Relaxed crystal structures

Cu3BeO4 (P42/mmc), relaxed in r2SCANh:
{"group": "P4_2/mmc", "cell": {"a": 2.832, "c": 19.2}, "sites": [["Cu", "2a", 0, 0, 0], ["Cu", "4h", 0.5, 0.5, 0.1358], ["Be", "2e", 0, 0, 0.25], ["O", "4i", 0, 0.5, 0.0679], ["O", "4i", 0, 0.5, 0.2041]]}

Cu2SiO4 (P42/mcm), relaxed in r2SCAN+U:
{"group": "P4_2/mcm", "cell": {"a": 4.151, "c": 8.997}, "sites": [["Cu", "4f", 0, 0.5, 0], ["Si", "2b", 0, 0, 0.25], ["O", "8o", 0.2236, 0.2236, 0.1413]]}

Cu3Be2O5 (C2), relaxed in r2SCAN+U:
{"group": "C2", "cell": {"a": 9.46, "b": 3.759, "c": 6.926, "beta": 132.1}, "sites": [["Cu", "2a", 0, 0, 0], ["Cu", "4c", 0.2049, 0.0325, 0.8055], ["Be", "4c", 0.3912, 0.0875, 0.5875], ["O", "4c", 0.069, 0.391, 0.8597], ["O", "4c", 0.2132, 0.8478, 0.3447], ["O", "2b", 0, 0.7998, 0.5]]}
